Relaxed structures from a DFT study of a vacancy of In next to a vacancy of P in InP (F-43m)

They can include metastable forms, forms that only their symmetry keeps from distorting, and reference structures, such as a clean host or a free molecule. Many lattices were held, and may come from another functional. Learned potentials proposed many of the starting structures, and made any amorphous part.

A supercell with the defect (107 In and 107 P atoms, charge -1, net moment 1 μB), relaxed in HSE06:
214
Lattice="0 0 17.7201 0 17.7203 0 -17.7203 0 0" pbc="T T T"
In -11.834 5.887 0.004
In -0.007 11.811 0.005
In -5.908 17.716 0.005
In -14.866 2.856 0.073
P -16.433 1.296 1.295
P -4.399 1.492 1.426
P -16.229 13.322 1.424
P -10.346 1.478 1.471
P -13.316 4.405 1.458
P -7.382 4.426 1.47
P -1.468 4.404 1.468
P -16.243 7.375 1.471
P -10.343 7.378 1.472
P -4.426 7.378 1.476
P -13.295 10.339 1.469
P -7.39 10.331 1.48
P -1.473 10.322 1.473
P -10.343 13.296 1.476
P -4.44 13.281 1.498
P -7.399 16.248 1.472
P -13.319 16.254 1.466
In -14.827 0.123 2.827
In -17.602 2.898 2.832
In -8.876 0.009 2.949
In -5.893 2.948 2.938
In -11.832 2.957 2.948
In -14.763 5.89 2.948
In -2.929 5.883 2.929
In -5.905 8.85 2.949
In -14.772 11.827 2.938
In -8.871 11.817 2.948
In -2.949 11.784 2.947
In -11.84 14.793 2.927
In -5.937 14.773 2.948
In -3.049 0.1 3.047
In -8.862 5.902 2.95
In -17.712 8.844 2.95
In -11.818 8.859 2.95
In -17.608 14.661 3.06
P -13.303 1.466 4.416
P -7.38 1.476 4.421
P -1.426 1.491 4.398
P -16.254 4.421 4.418
P -10.337 4.428 4.427
P -4.422 4.426 4.421
P -13.292 7.384 4.427
P -7.385 7.382 4.43
P -1.477 7.379 4.426
P -16.245 10.34 4.421
P -10.339 10.336 4.429
P -4.434 10.33 4.433
P -13.295 13.3 4.42
P -7.391 13.287 4.433
P -1.5 13.279 4.442
P -10.343 16.245 4.424
P -4.44 16.223 4.44
P -16.229 16.297 4.399
In -11.825 0.008 5.893
In -5.922 0.01 5.921
In -2.939 2.947 5.892
In -14.765 2.956 5.889
In -8.862 2.953 5.904
In -17.714 5.897 5.894
In -11.816 5.904 5.905
In -5.903 5.899 5.902
In -14.767 8.859 5.904
In -8.863 8.858 5.905
In -2.949 8.85 5.904
In -17.71 11.797 5.923
In -11.822 11.819 5.902
In -5.91 11.812 5.908
In -14.772 14.783 5.893
In -8.871 14.772 5.903
In -2.949 14.773 5.936
In -0.007 17.716 5.909
P -16.244 1.476 7.377
P -10.338 1.474 7.381
P -4.422 1.475 7.38
P -13.292 4.428 7.385
P -7.384 4.428 7.384
P -1.47 4.425 7.381
P -16.246 7.383 7.382
P -10.336 7.384 7.384
P -4.429 7.381 7.385
P -13.292 10.337 7.383
P -7.386 10.335 7.385
P -1.481 10.33 7.39
P -16.245 13.299 7.38
P -10.339 13.291 7.384
P -4.434 13.287 7.39
P -7.39 16.24 7.389
P -1.473 16.248 7.399
P -13.295 16.251 7.381
In -14.773 0.003 8.866
In -8.867 0.004 8.867
In -2.951 0.009 8.876
In -17.717 2.948 8.866
In -11.818 2.951 8.863
In -5.904 2.953 8.862
In -14.769 5.902 8.863
In -8.862 5.905 8.862
In -2.95 5.902 8.862
In -17.717 8.853 8.867
In -11.816 8.859 8.861
In -5.906 8.858 8.862
In -14.767 11.816 8.861
In -8.863 11.815 8.862
In -2.95 11.816 8.87
In -17.712 14.77 8.876
In -11.818 14.77 8.861
In -5.905 14.771 8.87
P -13.295 1.477 10.34
P -7.382 1.473 10.338
P -1.471 1.476 10.345
P -16.242 4.425 10.341
P -10.336 4.429 10.336
P -4.426 4.427 10.337
P -13.291 7.384 10.336
P -7.384 7.383 10.337
P -1.471 7.377 10.343
P -16.246 10.338 10.338
P -10.336 10.336 10.336
P -4.429 10.335 10.339
P -13.292 13.293 10.336
P -7.385 13.291 10.338
P -1.477 13.294 10.342
P -16.243 16.249 10.345
P -10.343 16.249 10.343
P -4.426 16.244 10.342
In -17.714 0.006 11.845
In -5.893 0.007 11.825
In -14.787 2.933 11.843
In -8.863 2.951 11.819
In -2.947 2.956 11.832
In -11.82 5.9 11.82
In -5.905 5.904 11.817
In -0.002 5.886 11.834
In -14.769 8.857 11.819
In -8.861 8.859 11.815
In -2.95 8.858 11.818
In -17.714 11.826 11.823
In -11.816 11.815 11.816
In -5.903 11.818 11.821
In -14.763 14.772 11.83
In -8.862 14.77 11.818
In -2.929 14.792 11.837
In -11.834 17.717 11.834
P -16.248 1.471 13.325
P -10.342 1.478 13.295
P -4.415 1.465 13.302
P -13.294 4.427 13.293
P -7.384 4.427 13.293
P -1.457 4.404 13.316
P -16.243 7.38 13.295
P -10.336 7.384 13.291
P -4.426 7.383 13.293
P -13.292 10.336 13.292
P -7.384 10.336 13.292
P -1.47 10.339 13.295
P -16.254 13.302 13.299
P -10.337 13.293 13.292
P -4.422 13.299 13.294
P -13.316 16.263 13.315
P -7.382 16.251 13.294
P -1.468 16.252 13.315
In -8.866 0.004 14.772
In -2.827 0.119 14.827
In -11.844 2.933 14.787
In -5.887 2.955 14.765
In -14.787 5.877 14.787
In -8.863 5.901 14.769
In -2.947 5.888 14.764
In -17.717 8.854 14.773
In -11.818 8.858 14.769
In -5.904 8.858 14.767
In -14.765 11.831 14.764
In -8.862 11.816 14.767
In -2.939 11.828 14.773
In -11.832 14.773 14.763
In -5.893 14.783 14.772
In -17.602 14.889 14.822
In -0.071 2.855 14.865
In -14.866 17.647 14.865
P -13.327 1.472 16.249
P -7.378 1.477 16.243
P -16.248 4.396 16.249
P -10.342 4.425 16.242
P -13.295 7.38 16.243
P -7.382 7.382 16.247
P -1.471 7.375 16.244
P -16.244 10.344 16.244
P -10.338 10.339 16.246
P -4.422 10.34 16.245
P -7.38 13.299 16.244
P -1.426 13.322 16.229
P -10.346 16.25 16.243
P -4.399 16.295 16.228
P -4.415 4.418 16.255
P -13.303 13.304 16.254
P -1.29 1.291 16.429
P -16.433 16.425 16.424
In -2.827 2.893 17.601
In -3.05 14.672 17.618
In -14.828 14.894 17.597
In -11.846 0.007 17.713
In -8.866 2.948 17.716
In -17.714 5.875 17.714
In -5.893 5.895 17.713
In -2.951 8.844 17.711
In -14.773 8.855 17.717
In -8.867 8.853 17.716
In -11.825 11.828 17.712
In -5.922 11.799 17.71
In -8.876 14.771 17.711
